Relaxed structures from a DFT study of these cases:
- a 2-atom In cluster on W(110)
- a single In adatom on W(110)
- a 3-atom In cluster on W(110)
- a 4-atom In cluster on W(110)
- a 5-atom In cluster on W(110)
- a 6-atom In cluster on W(110)

They can include metastable forms and reference structures, such as a clean host or a free molecule. Learned potentials proposed many of the starting structures, and made any amorphous part.

A slab (InW96), relaxed in r2SCAN+rVV10 with the first 48 atoms held:
97
Lattice="10.9521 -7.7443 0 7.3014 10.3257 0 0 0 25.2" pbc="T T F"
W 7.301 -5.163 2
W 10.039 -5.163 2
W 3.651 -2.581 2
W 6.389 -2.581 2
W 9.127 -2.581 2
W 11.865 -2.581 2
W 0 0 2
W 2.738 0 2
W 5.476 0 2
W 8.214 0 2
W 10.952 0 2
W 13.69 0 2
W 1.825 2.581 2
W 4.563 2.581 2
W 7.301 2.581 2
W 10.039 2.581 2
W 12.778 2.581 2
W 15.516 2.581 2
W 3.651 5.163 2
W 6.389 5.163 2
W 9.127 5.163 2
W 11.865 5.163 2
W 5.476 7.744 2
W 8.214 7.744 2
W 9.127 -6.454 4.236
W 5.476 -3.872 4.236
W 8.214 -3.872 4.236
W 10.952 -3.872 4.236
W 1.825 -1.291 4.236
W 4.563 -1.291 4.236
W 7.301 -1.291 4.236
W 10.039 -1.291 4.236
W 12.778 -1.291 4.236
W 0.913 1.291 4.236
W 3.651 1.291 4.236
W 6.389 1.291 4.236
W 9.127 1.291 4.236
W 11.865 1.291 4.236
W 14.603 1.291 4.236
W 2.738 3.872 4.236
W 5.476 3.872 4.236
W 8.214 3.872 4.236
W 10.952 3.872 4.236
W 13.69 3.872 4.236
W 4.563 6.454 4.236
W 7.301 6.454 4.236
W 10.039 6.454 4.236
W 6.389 9.035 4.236
W 7.301 -5.163 6.482
W 10.04 -5.166 6.48
W 3.648 -2.579 6.479
W 6.385 -2.582 6.48
W 9.124 -2.585 6.473
W 11.867 -2.587 6.477
W 14.601 -2.58 6.484
W 0.003 -0.002 6.479
W 2.738 0 6.479
W 5.475 0.002 6.48
W 8.208 0 6.476
W 10.952 0 6.474
W 13.696 -0.001 6.477
W 1.828 2.581 6.48
W 4.563 2.581 6.483
W 7.304 2.58 6.485
W 10.037 2.587 6.477
W 12.78 2.585 6.473
W 15.519 2.582 6.481
W 6.389 5.163 6.482
W 9.125 5.163 6.48
W 11.864 5.166 6.48
W 5.477 7.743 6.48
W 8.214 7.744 6.48
W 9.13 -6.456 8.642
W 5.473 -3.87 8.642
W 8.212 -3.875 8.636
W 10.959 -3.884 8.64
W 1.825 -1.291 8.641
W 4.558 -1.288 8.64
W 7.288 -1.289 8.64
W 10.006 -1.336 8.633
W 0.917 1.287 8.64
W 3.652 1.293 8.646
W 6.389 1.295 8.643
W 11.897 1.337 8.633
W 14.616 1.288 8.64
W 2.743 3.874 8.644
W 5.476 3.872 8.646
W 8.21 3.87 8.644
W 10.946 3.884 8.64
W 13.692 3.876 8.636
W 4.563 6.448 8.644
W 7.3 6.451 8.646
W 10.035 6.458 8.64
W 6.394 9.032 8.64
W 12.773 -1.287 8.676
W 9.133 1.286 8.675
In 10.955 -0.002 10.906

A slab (InW96), relaxed in RPBE with the first 48 atoms held:
97
Lattice="11.0765 -7.8323 0 7.3843 10.443 0 0 0 25.4863" pbc="T T F"
W 7.384 -5.222 2.023
W 10.153 -5.222 2.023
W 3.692 -2.61 2.023
W 6.462 -2.61 2.023
W 9.231 -2.61 2.023
W 12 -2.61 2.023
W 0 0 2.023
W 2.769 0 2.023
W 5.538 0 2.023
W 8.307 0 2.023
W 11.076 0 2.023
W 13.846 0 2.023
W 1.846 2.61 2.023
W 4.615 2.61 2.023
W 7.384 2.61 2.023
W 10.153 2.61 2.023
W 12.923 2.61 2.023
W 15.692 2.61 2.023
W 3.693 5.222 2.023
W 6.462 5.222 2.023
W 9.231 5.222 2.023
W 12 5.222 2.023
W 5.538 7.832 2.023
W 8.307 7.832 2.023
W 9.231 -6.527 4.284
W 5.538 -3.916 4.284
W 8.307 -3.916 4.284
W 11.076 -3.916 4.284
W 1.846 -1.306 4.284
W 4.615 -1.306 4.284
W 7.384 -1.306 4.284
W 10.153 -1.306 4.284
W 12.923 -1.306 4.284
W 0.923 1.306 4.284
W 3.692 1.306 4.284
W 6.462 1.306 4.284
W 9.231 1.306 4.284
W 12 1.306 4.284
W 14.769 1.306 4.284
W 2.769 3.916 4.284
W 5.538 3.916 4.284
W 8.307 3.916 4.284
W 11.076 3.916 4.284
W 13.846 3.916 4.284
W 4.615 6.527 4.284
W 7.384 6.527 4.284
W 10.153 6.527 4.284
W 6.462 9.138 4.284
W 9.229 -2.613 6.547
W 11.077 0 6.548
W 12.924 2.613 6.547
W 7.384 -5.222 6.555
W 10.155 -5.224 6.554
W 3.69 -2.609 6.552
W 6.458 -2.611 6.554
W 12.001 -2.616 6.55
W 14.766 -2.609 6.558
W 0.003 -0.002 6.552
W 2.769 0 6.552
W 5.538 0.001 6.553
W 8.302 0 6.55
W 13.851 0 6.55
W 1.848 2.611 6.553
W 4.615 2.611 6.556
W 7.387 2.609 6.558
W 10.152 2.616 6.55
W 15.695 2.611 6.554
W 6.461 5.222 6.556
W 9.229 5.222 6.553
W 11.999 5.224 6.554
W 5.539 7.831 6.553
W 8.307 7.832 6.553
W 9.233 -6.529 8.734
W 5.535 -3.914 8.734
W 8.305 -3.919 8.729
W 11.082 -3.926 8.732
W 1.846 -1.305 8.733
W 4.611 -1.303 8.732
W 7.373 -1.304 8.732
W 10.125 -1.346 8.733
W 0.927 1.302 8.732
W 3.693 1.308 8.737
W 6.462 1.31 8.735
W 12.028 1.345 8.733
W 14.78 1.304 8.732
W 2.773 3.918 8.735
W 5.538 3.916 8.738
W 8.304 3.914 8.735
W 11.071 3.926 8.732
W 13.848 3.92 8.729
W 4.614 6.523 8.735
W 7.383 6.525 8.737
W 10.15 6.53 8.732
W 6.466 9.135 8.732
W 12.916 -1.301 8.765
W 9.237 1.3 8.765
In 11.079 -0.002 11.107

A slab (InW96), relaxed in PBEsol with the first 48 atoms held:
97
Lattice="10.9275 -7.7269 0 7.285 10.3025 0 0 0 25.1433" pbc="T T F"
W 7.285 -5.151 1.995
W 10.017 -5.151 1.995
W 3.643 -2.575 1.995
W 6.375 -2.575 1.995
W 9.106 -2.575 1.995
W 11.838 -2.575 1.995
W 0 0 1.995
W 2.732 0 1.995
W 5.464 0 1.995
W 8.195 0 1.995
W 10.927 0 1.995
W 13.659 0 1.995
W 1.821 2.575 1.995
W 4.553 2.575 1.995
W 7.285 2.575 1.995
W 10.017 2.575 1.995
W 12.749 2.575 1.995
W 15.481 2.575 1.995
W 3.643 5.151 1.995
W 6.375 5.151 1.995
W 9.106 5.151 1.995
W 11.838 5.151 1.995
W 5.464 7.727 1.995
W 8.195 7.727 1.995
W 9.106 -6.439 4.227
W 5.464 -3.863 4.227
W 8.195 -3.863 4.227
W 10.927 -3.863 4.227
W 1.821 -1.288 4.227
W 4.553 -1.288 4.227
W 7.285 -1.288 4.227
W 10.017 -1.288 4.227
W 12.749 -1.288 4.227
W 0.911 1.288 4.227
W 3.643 1.288 4.227
W 6.375 1.288 4.227
W 9.106 1.288 4.227
W 11.838 1.288 4.227
W 14.57 1.288 4.227
W 2.732 3.863 4.227
W 5.464 3.863 4.227
W 8.195 3.863 4.227
W 10.927 3.863 4.227
W 13.659 3.863 4.227
W 4.553 6.439 4.227
W 7.285 6.44 4.227
W 10.017 6.44 4.227
W 6.375 9.015 4.227
W 7.285 -5.151 6.463
W 10.018 -5.155 6.461
W 3.64 -2.574 6.46
W 6.371 -2.576 6.461
W 9.104 -2.579 6.454
W 11.841 -2.581 6.457
W 14.568 -2.574 6.465
W 0.003 -0.002 6.46
W 2.732 0 6.46
W 5.463 0.002 6.46
W 8.19 0 6.457
W 10.927 0 6.455
W 13.666 0 6.458
W 1.823 2.575 6.46
W 4.553 2.575 6.463
W 7.287 2.574 6.465
W 10.015 2.581 6.457
W 12.751 2.579 6.454
W 15.484 2.576 6.461
W 6.375 5.152 6.463
W 9.104 5.152 6.46
W 11.837 5.155 6.461
W 5.465 7.725 6.46
W 8.195 7.727 6.46
W 9.11 -6.441 8.616
W 5.46 -3.861 8.616
W 8.193 -3.867 8.61
W 10.934 -3.875 8.613
W 1.821 -1.288 8.615
W 4.548 -1.285 8.614
W 7.271 -1.286 8.614
W 9.984 -1.333 8.607
W 12.744 -1.284 8.649
W 0.915 1.284 8.614
W 3.644 1.29 8.62
W 6.375 1.293 8.617
W 9.112 1.284 8.649
W 11.87 1.334 8.607
W 14.583 1.286 8.614
W 2.737 3.865 8.618
W 5.464 3.863 8.62
W 8.191 3.861 8.617
W 10.921 3.875 8.614
W 13.662 3.867 8.61
W 4.553 6.434 8.618
W 7.283 6.437 8.62
W 10.012 6.443 8.614
W 6.38 9.012 8.614
In 10.93 -0.002 10.874

A slab (In2W96), relaxed in r2SCAN+rVV10 with the first 48 atoms held:
98
Lattice="10.9521 -7.7443 0 7.3014 10.3257 0 0 0 25.2" pbc="T T F"
W 7.301 -5.163 2
W 10.039 -5.163 2
W 3.651 -2.581 2
W 6.389 -2.581 2
W 9.127 -2.581 2
W 11.865 -2.581 2
W 0 0 2
W 2.738 0 2
W 5.476 0 2
W 8.214 0 2
W 10.952 0 2
W 13.69 0 2
W 1.825 2.581 2
W 4.563 2.581 2
W 7.301 2.581 2
W 10.039 2.581 2
W 12.778 2.581 2
W 15.516 2.581 2
W 3.651 5.163 2
W 6.389 5.163 2
W 9.127 5.163 2
W 11.865 5.163 2
W 5.476 7.744 2
W 8.214 7.744 2
W 9.127 -6.454 4.236
W 5.476 -3.872 4.236
W 8.214 -3.872 4.236
W 10.952 -3.872 4.236
W 1.825 -1.291 4.236
W 4.563 -1.291 4.236
W 7.301 -1.291 4.236
W 10.039 -1.291 4.236
W 12.778 -1.291 4.236
W 0.913 1.291 4.236
W 3.651 1.291 4.236
W 6.389 1.291 4.236
W 9.127 1.291 4.236
W 11.865 1.291 4.236
W 14.603 1.291 4.236
W 2.738 3.872 4.236
W 5.476 3.872 4.236
W 8.214 3.872 4.236
W 10.952 3.872 4.236
W 13.69 3.872 4.236
W 4.563 6.454 4.236
W 7.301 6.454 4.236
W 10.039 6.454 4.236
W 6.389 9.035 4.236
W 10.949 -7.743 6.479
W 7.304 -5.161 6.482
W 10.044 -5.165 6.488
W 6.387 -2.582 6.485
W 9.122 -2.58 6.488
W 11.862 -2.583 6.482
W 14.6 -2.578 6.48
W 2.735 0.001 6.476
W 5.479 -0.001 6.476
W 8.218 -0.001 6.479
W 10.952 -0.003 6.477
W 13.687 0.003 6.478
W 16.422 0.002 6.478
W 1.827 2.582 6.485
W 4.566 2.584 6.475
W 7.308 2.588 6.465
W 10.046 2.579 6.478
W 12.78 2.578 6.478
W 15.516 2.584 6.477
W 6.385 5.164 6.479
W 9.13 5.162 6.479
W 11.868 5.159 6.48
W 8.207 7.737 6.465
W 10.949 7.742 6.475
W 9.133 -6.45 8.642
W 8.212 -3.868 8.647
W 10.954 -3.876 8.647
W 13.687 -3.856 8.64
W 10.033 -1.294 8.642
W 12.773 -1.285 8.641
W 15.507 -1.284 8.64
W 6.43 1.342 8.635
W 9.142 1.283 8.637
W 11.868 1.29 8.639
W 14.599 1.291 8.639
W 17.326 1.298 8.638
W 5.477 3.892 8.639
W 8.215 3.87 8.632
W 10.96 3.866 8.64
W 13.694 3.867 8.641
W 10.038 6.434 8.639
W 12.781 6.438 8.64
W 7.3 6.456 8.632
W 9.085 8.984 8.635
W 4.516 -1.353 8.652
W 7.289 -1.282 8.697
W 0.926 1.282 8.696
W 3.698 1.352 8.653
In 2.625 -0.018 10.937
In 5.592 0.015 10.938

A slab (In2W96), relaxed in r2SCAN+rVV10 with the first 48 atoms held:
98
Lattice="10.9521 -7.7443 0 7.3014 10.3257 0 0 0 25.2" pbc="T T F"
W 7.301 -5.163 2
W 10.039 -5.163 2
W 3.651 -2.581 2
W 6.389 -2.581 2
W 9.127 -2.581 2
W 11.865 -2.581 2
W 0 0 2
W 2.738 0 2
W 5.476 0 2
W 8.214 0 2
W 10.952 0 2
W 13.69 0 2
W 1.825 2.581 2
W 4.563 2.581 2
W 7.301 2.581 2
W 10.039 2.581 2
W 12.778 2.581 2
W 15.516 2.581 2
W 3.651 5.163 2
W 6.389 5.163 2
W 9.127 5.163 2
W 11.865 5.163 2
W 5.476 7.744 2
W 8.214 7.744 2
W 9.127 -6.454 4.236
W 5.476 -3.872 4.236
W 8.214 -3.872 4.236
W 10.952 -3.872 4.236
W 1.825 -1.291 4.236
W 4.563 -1.291 4.236
W 7.301 -1.291 4.236
W 10.039 -1.291 4.236
W 12.778 -1.291 4.236
W 0.913 1.291 4.236
W 3.651 1.291 4.236
W 6.389 1.291 4.236
W 9.127 1.291 4.236
W 11.865 1.291 4.236
W 14.603 1.291 4.236
W 2.738 3.872 4.236
W 5.476 3.872 4.236
W 8.214 3.872 4.236
W 10.952 3.872 4.236
W 13.69 3.872 4.236
W 4.563 6.454 4.236
W 7.301 6.454 4.236
W 10.039 6.454 4.236
W 6.389 9.035 4.236
W 7.302 -5.163 6.481
W 10.033 -5.158 6.468
W 3.65 -2.581 6.481
W 6.389 -2.581 6.483
W 9.127 -2.582 6.481
W 11.866 -2.578 6.486
W 2.744 -0.004 6.468
W 5.476 0.001 6.481
W 8.214 -0.001 6.482
W 10.95 0.002 6.478
W 13.687 0.002 6.482
W 1.826 2.583 6.475
W 4.566 2.584 6.486
W 7.304 2.58 6.478
W 10.04 2.581 6.48
W 12.775 2.583 6.478
W 15.513 2.579 6.486
W 3.652 5.165 6.477
W 6.391 5.161 6.482
W 9.129 5.161 6.478
W 11.865 5.163 6.482
W 5.474 7.742 6.477
W 8.213 7.741 6.486
W 7.301 10.325 6.475
W 5.478 -3.869 8.647
W 8.217 -3.874 8.642
W 4.561 -1.289 8.642
W 7.299 -1.294 8.647
W 10.034 -1.285 8.639
W 12.769 -1.282 8.643
W 0.912 1.291 8.61
W 6.396 1.287 8.639
W 9.128 1.293 8.646
W 11.857 1.296 8.642
W 14.592 1.296 8.643
W 5.487 3.866 8.643
W 8.222 3.867 8.642
W 10.951 3.87 8.645
W 13.683 3.875 8.639
W 7.31 6.445 8.643
W 10.045 6.448 8.639
W 4.563 6.454 8.632
W 10.951 -3.86 8.659
W 3.663 1.293 8.659
W 2.758 3.901 8.679
W 16.416 3.869 8.659
W 6.368 9.006 8.679
W 9.129 9.022 8.659
In 0.008 0.005 10.969
In 1.823 2.571 10.969

A slab (In2W96), relaxed in RPBE with the first 48 atoms held:
98
Lattice="11.0765 -7.8323 0 7.3843 10.443 0 0 0 25.4863" pbc="T T F"
W 7.384 -5.222 2.023
W 10.153 -5.222 2.023
W 3.692 -2.61 2.023
W 6.462 -2.61 2.023
W 9.231 -2.61 2.023
W 12 -2.61 2.023
W 0 0 2.023
W 2.769 0 2.023
W 5.538 0 2.023
W 8.307 0 2.023
W 11.076 0 2.023
W 13.846 0 2.023
W 1.846 2.61 2.023
W 4.615 2.61 2.023
W 7.384 2.61 2.023
W 10.153 2.61 2.023
W 12.923 2.61 2.023
W 15.692 2.61 2.023
W 3.693 5.222 2.023
W 6.462 5.222 2.023
W 9.231 5.222 2.023
W 12 5.222 2.023
W 5.538 7.832 2.023
W 8.307 7.832 2.023
W 9.231 -6.527 4.284
W 5.538 -3.916 4.284
W 8.307 -3.916 4.284
W 11.076 -3.916 4.284
W 1.846 -1.306 4.284
W 4.615 -1.306 4.284
W 7.384 -1.306 4.284
W 10.153 -1.306 4.284
W 12.923 -1.306 4.284
W 0.923 1.306 4.284
W 3.692 1.306 4.284
W 6.462 1.306 4.284
W 9.231 1.306 4.284
W 12 1.306 4.284
W 14.769 1.306 4.284
W 2.769 3.916 4.284
W 5.538 3.916 4.284
W 8.307 3.916 4.284
W 11.076 3.916 4.284
W 13.846 3.916 4.284
W 4.615 6.527 4.284
W 7.384 6.527 4.284
W 10.153 6.527 4.284
W 6.462 9.138 4.284
W 2.766 0 6.549
W 5.541 0 6.549
W 11.076 -0.003 6.55
W 4.618 2.612 6.549
W 7.389 2.616 6.54
W 8.303 7.827 6.54
W 11.074 7.831 6.549
W 7.387 -5.22 6.555
W 10.158 -5.223 6.561
W 6.459 -2.611 6.559
W 9.226 -2.609 6.561
W 11.997 -2.613 6.555
W 14.766 -2.608 6.553
W 8.311 -0.001 6.551
W 13.843 0.003 6.551
W 16.61 0.002 6.551
W 1.849 2.611 6.559
W 10.159 2.609 6.551
W 12.925 2.608 6.551
W 15.692 2.613 6.55
W 18.457 2.612 6.551
W 6.458 5.223 6.552
W 9.233 5.22 6.552
W 12.002 5.219 6.553
W 9.236 -6.524 8.734
W 8.306 -3.913 8.738
W 11.078 -3.919 8.738
W 13.844 -3.904 8.731
W 4.57 -1.354 8.748
W 10.148 -1.308 8.734
W 12.919 -1.301 8.732
W 15.685 -1.299 8.732
W 9.245 1.301 8.728
W 12.003 1.305 8.73
W 14.765 1.305 8.731
W 17.523 1.31 8.729
W 3.737 1.354 8.748
W 6.498 1.351 8.733
W 5.541 3.932 8.731
W 8.309 3.915 8.725
W 11.084 3.91 8.732
W 13.85 3.912 8.732
W 7.383 6.528 8.725
W 10.151 6.511 8.731
W 12.924 6.515 8.731
W 9.194 9.091 8.733
W 7.373 -1.297 8.781
W 0.934 1.297 8.78
In 2.594 0.027 11.138
In 5.71 -0.025 11.138

A slab (In2W96), relaxed in PBEsol with the first 48 atoms held:
98
Lattice="10.9275 -7.7269 0 7.285 10.3025 0 0 0 25.1433" pbc="T T F"
W 7.285 -5.151 1.995
W 10.017 -5.151 1.995
W 3.643 -2.575 1.995
W 6.375 -2.575 1.995
W 9.106 -2.575 1.995
W 11.838 -2.575 1.995
W 0 0 1.995
W 2.732 0 1.995
W 5.464 0 1.995
W 8.195 0 1.995
W 10.927 0 1.995
W 13.659 0 1.995
W 1.821 2.575 1.995
W 4.553 2.575 1.995
W 7.285 2.575 1.995
W 10.017 2.575 1.995
W 12.749 2.575 1.995
W 15.481 2.575 1.995
W 3.643 5.151 1.995
W 6.375 5.151 1.995
W 9.106 5.151 1.995
W 11.838 5.151 1.995
W 5.464 7.727 1.995
W 8.195 7.727 1.995
W 9.106 -6.439 4.227
W 5.464 -3.863 4.227
W 8.195 -3.863 4.227
W 10.927 -3.863 4.227
W 1.821 -1.288 4.227
W 4.553 -1.288 4.227
W 7.285 -1.288 4.227
W 10.017 -1.288 4.227
W 12.749 -1.288 4.227
W 0.911 1.288 4.227
W 3.643 1.288 4.227
W 6.375 1.288 4.227
W 9.106 1.288 4.227
W 11.838 1.288 4.227
W 14.57 1.288 4.227
W 2.732 3.863 4.227
W 5.464 3.863 4.227
W 8.195 3.863 4.227
W 10.927 3.863 4.227
W 13.659 3.863 4.227
W 4.553 6.439 4.227
W 7.285 6.44 4.227
W 10.017 6.44 4.227
W 6.375 9.015 4.227
W 7.291 2.582 6.446
W 8.189 7.721 6.446
W 10.924 -7.725 6.461
W 10.022 -5.153 6.47
W 7.288 -5.149 6.463
W 6.372 -2.575 6.468
W 9.101 -2.574 6.47
W 11.835 -2.578 6.463
W 14.566 -2.573 6.461
W 2.729 0 6.459
W 5.466 0 6.459
W 8.199 -0.002 6.461
W 10.927 -0.003 6.457
W 13.656 0.003 6.459
W 16.386 0.003 6.459
W 1.823 2.575 6.468
W 4.557 2.579 6.456
W 10.022 2.573 6.459
W 12.752 2.573 6.459
W 15.481 2.579 6.458
W 9.11 5.149 6.46
W 11.842 5.149 6.461
W 6.371 5.153 6.46
W 10.923 7.724 6.456
W 9.114 -6.437 8.616
W 8.193 -3.861 8.62
W 10.93 -3.866 8.62
W 13.658 -3.846 8.614
W 4.505 -1.346 8.625
W 10.009 -1.29 8.616
W 12.745 -1.283 8.614
W 15.472 -1.28 8.614
W 3.69 1.346 8.625
W 6.415 1.339 8.613
W 9.122 1.283 8.611
W 11.841 1.288 8.613
W 14.566 1.288 8.613
W 17.286 1.293 8.611
W 5.465 3.883 8.613
W 8.197 3.862 8.605
W 10.935 3.856 8.614
W 13.664 3.859 8.614
W 7.284 6.44 8.605
W 10.015 6.419 8.613
W 12.751 6.422 8.614
W 9.065 8.964 8.612
W 7.271 -1.281 8.668
W 0.924 1.281 8.669
In 2.611 0 10.921
In 5.585 -0.001 10.921

A slab (In3W96), relaxed in r2SCAN+rVV10 with the first 48 atoms held:
99
Lattice="10.9521 -7.7443 0 7.3014 10.3257 0 0 0 25.2" pbc="T T F"
W 7.301 -5.163 2
W 10.039 -5.163 2
W 3.651 -2.581 2
W 6.389 -2.581 2
W 9.127 -2.581 2
W 11.865 -2.581 2
W 0 0 2
W 2.738 0 2
W 5.476 0 2
W 8.214 0 2
W 10.952 0 2
W 13.69 0 2
W 1.825 2.581 2
W 4.563 2.581 2
W 7.301 2.581 2
W 10.039 2.581 2
W 12.778 2.581 2
W 15.516 2.581 2
W 3.651 5.163 2
W 6.389 5.163 2
W 9.127 5.163 2
W 11.865 5.163 2
W 5.476 7.744 2
W 8.214 7.744 2
W 9.127 -6.454 4.236
W 5.476 -3.872 4.236
W 8.214 -3.872 4.236
W 10.952 -3.872 4.236
W 1.825 -1.291 4.236
W 4.563 -1.291 4.236
W 7.301 -1.291 4.236
W 10.039 -1.291 4.236
W 12.778 -1.291 4.236
W 0.913 1.291 4.236
W 3.651 1.291 4.236
W 6.389 1.291 4.236
W 9.127 1.291 4.236
W 11.865 1.291 4.236
W 14.603 1.291 4.236
W 2.738 3.872 4.236
W 5.476 3.872 4.236
W 8.214 3.872 4.236
W 10.952 3.872 4.236
W 13.69 3.872 4.236
W 4.563 6.454 4.236
W 7.301 6.454 4.236
W 10.039 6.454 4.236
W 6.389 9.035 4.236
W 10.95 -7.743 6.485
W 7.304 -5.162 6.479
W 10.044 -5.164 6.485
W 12.775 -5.161 6.479
W 6.387 -2.582 6.487
W 9.125 -2.58 6.487
W 11.867 -2.585 6.484
W 14.601 -2.58 6.485
W 2.739 -0.004 6.475
W 5.483 -0.005 6.477
W 8.213 0.002 6.487
W 10.952 -0.003 6.479
W 13.686 0.001 6.476
W 16.423 0.004 6.48
W 4.567 2.582 6.475
W 7.306 2.59 6.473
W 10.044 2.579 6.48
W 12.779 2.58 6.478
W 15.513 2.585 6.476
W 6.391 5.17 6.468
W 9.129 5.161 6.481
W 11.868 5.16 6.48
W 8.208 7.739 6.468
W 10.945 7.737 6.474
W 8.217 -3.868 8.645
W 10.965 -3.881 8.646
W 10.036 -1.295 8.645
W 12.777 -1.287 8.64
W 15.5 -1.273 8.643
W 3.653 1.289 8.606
W 9.143 1.284 8.638
W 11.87 1.291 8.641
W 14.596 1.296 8.642
W 17.319 1.299 8.643
W 8.227 3.872 8.64
W 10.962 3.866 8.643
W 13.692 3.866 8.64
W 16.424 3.871 8.64
W 10.043 6.442 8.64
W 12.789 6.44 8.638
W 7.299 6.455 8.629
W 4.518 -1.348 8.674
W 7.3 -1.29 8.691
W 0.903 1.274 8.677
W 6.428 1.353 8.674
W 2.75 3.887 8.678
W 5.502 3.926 8.66
W 9.085 8.993 8.66
In 5.753 -0.195 11.015
In 2.736 -0.08 10.964
In 4.639 2.61 10.964

A slab (In3W96), relaxed in r2SCAN+rVV10 with the first 48 atoms held:
99
Lattice="10.9521 -7.7443 0 7.3014 10.3257 0 0 0 25.2" pbc="T T F"
W 7.301 -5.163 2
W 10.039 -5.163 2
W 3.651 -2.581 2
W 6.389 -2.581 2
W 9.127 -2.581 2
W 11.865 -2.581 2
W 0 0 2
W 2.738 0 2
W 5.476 0 2
W 8.214 0 2
W 10.952 0 2
W 13.69 0 2
W 1.825 2.581 2
W 4.563 2.581 2
W 7.301 2.581 2
W 10.039 2.581 2
W 12.778 2.581 2
W 15.516 2.581 2
W 3.651 5.163 2
W 6.389 5.163 2
W 9.127 5.163 2
W 11.865 5.163 2
W 5.476 7.744 2
W 8.214 7.744 2
W 9.127 -6.454 4.236
W 5.476 -3.872 4.236
W 8.214 -3.872 4.236
W 10.952 -3.872 4.236
W 1.825 -1.291 4.236
W 4.563 -1.291 4.236
W 7.301 -1.291 4.236
W 10.039 -1.291 4.236
W 12.778 -1.291 4.236
W 0.913 1.291 4.236
W 3.651 1.291 4.236
W 6.389 1.291 4.236
W 9.127 1.291 4.236
W 11.865 1.291 4.236
W 14.603 1.291 4.236
W 2.738 3.872 4.236
W 5.476 3.872 4.236
W 8.214 3.872 4.236
W 10.952 3.872 4.236
W 13.69 3.872 4.236
W 4.563 6.454 4.236
W 7.301 6.454 4.236
W 10.039 6.454 4.236
W 6.389 9.035 4.236
W 10.038 -5.163 6.48
W 12.776 -5.161 6.487
W 3.648 -2.579 6.478
W 6.389 -2.583 6.48
W 9.126 -2.582 6.476
W 11.861 -2.583 6.486
W 0.003 -0.001 6.478
W 2.74 0.004 6.482
W 5.479 -0.001 6.487
W 8.214 -0.004 6.485
W 10.956 0.005 6.477
W 13.697 0.006 6.465
W 4.563 2.581 6.493
W 7.298 2.584 6.482
W 10.043 2.59 6.464
W 12.776 2.579 6.476
W 15.522 2.579 6.477
W 14.593 5.149 6.457
W 3.654 5.16 6.482
W 6.386 5.16 6.474
W 9.122 5.168 6.476
W 11.86 5.168 6.477
W 5.482 7.742 6.477
W 8.214 7.744 6.477
W 8.166 -3.941 8.633
W 4.555 -1.295 8.643
W 12.825 -1.239 8.638
W 0.912 1.282 8.643
W 3.651 1.292 8.647
W 11.878 1.309 8.646
W 14.609 1.283 8.633
W 9.16 1.353 8.637
W 16.435 3.846 8.643
W 5.47 3.863 8.641
W 8.201 3.886 8.639
W 10.943 3.876 8.632
W 13.691 3.874 8.625
W 4.58 6.446 8.64
W 7.304 6.457 8.635
W 10.034 6.457 8.641
W 12.751 6.451 8.642
W 6.393 9.031 8.641
W 9.123 9.03 8.636
W 10.901 -3.924 8.672
W 13.674 -3.864 8.697
W 7.27 -1.357 8.671
W 10.095 -1.21 8.669
W 6.402 1.277 8.697
In 8.207 0.132 10.947
In 9.021 -2.735 10.972
In 11.992 -2.535 10.952

A slab (In3W96), relaxed in r2SCAN+rVV10 with the first 48 atoms held:
99
Lattice="10.9521 -7.7443 0 7.3014 10.3257 0 0 0 25.2" pbc="T T F"
W 7.301 -5.163 2
W 10.039 -5.163 2
W 3.651 -2.581 2
W 6.389 -2.581 2
W 9.127 -2.581 2
W 11.865 -2.581 2
W 0 0 2
W 2.738 0 2
W 5.476 0 2
W 8.214 0 2
W 10.952 0 2
W 13.69 0 2
W 1.825 2.581 2
W 4.563 2.581 2
W 7.301 2.581 2
W 10.039 2.581 2
W 12.778 2.581 2
W 15.516 2.581 2
W 3.651 5.163 2
W 6.389 5.163 2
W 9.127 5.163 2
W 11.865 5.163 2
W 5.476 7.744 2
W 8.214 7.744 2
W 9.127 -6.454 4.236
W 5.476 -3.872 4.236
W 8.214 -3.872 4.236
W 10.952 -3.872 4.236
W 1.825 -1.291 4.236
W 4.563 -1.291 4.236
W 7.301 -1.291 4.236
W 10.039 -1.291 4.236
W 12.778 -1.291 4.236
W 0.913 1.291 4.236
W 3.651 1.291 4.236
W 6.389 1.291 4.236
W 9.127 1.291 4.236
W 11.865 1.291 4.236
W 14.603 1.291 4.236
W 2.738 3.872 4.236
W 5.476 3.872 4.236
W 8.214 3.872 4.236
W 10.952 3.872 4.236
W 13.69 3.872 4.236
W 4.563 6.454 4.236
W 7.301 6.454 4.236
W 10.039 6.454 4.236
W 6.389 9.035 4.236
W 10.95 -7.741 6.478
W 7.305 -5.164 6.478
W 10.04 -5.161 6.483
W 6.389 -2.587 6.48
W 9.126 -2.579 6.483
W 11.865 -2.582 6.485
W 2.733 -0.002 6.48
W 5.479 0.003 6.478
W 8.215 -0.001 6.479
W 10.949 0 6.483
W 13.689 -0.001 6.483
W 16.424 0.001 6.478
W 1.828 2.581 6.483
W 4.563 2.582 6.479
W 7.299 2.578 6.478
W 10.044 2.583 6.48
W 12.78 2.578 6.478
W 15.515 2.581 6.479
W 3.652 5.16 6.483
W 6.389 5.168 6.48
W 9.13 5.168 6.463
W 11.87 5.159 6.48
W 8.208 7.748 6.48
W 10.949 7.74 6.463
W 9.129 -6.45 8.645
W 11.86 -6.45 8.64
W 8.219 -3.875 8.64
W 10.954 -3.87 8.65
W 4.517 -1.356 8.624
W 10.029 -1.284 8.645
W 12.776 -1.293 8.65
W 15.51 -1.287 8.64
W 11.87 1.287 8.64
W 14.6 1.288 8.645
W 17.33 1.298 8.643
W 2.749 3.864 8.645
W 8.26 3.938 8.624
W 10.968 3.87 8.646
W 13.701 3.865 8.643
W 12.785 6.44 8.646
W 7.294 6.468 8.646
W 10.039 6.454 8.627
W 9.111 9.038 8.646
W 7.302 -1.306 8.672
W 3.636 1.285 8.672
W 6.389 1.291 8.687
W 9.141 1.296 8.672
W 5.477 3.887 8.672
In 5.363 -0.166 10.931
In 7.419 2.744 10.931
In 6.424 1.265 13.186
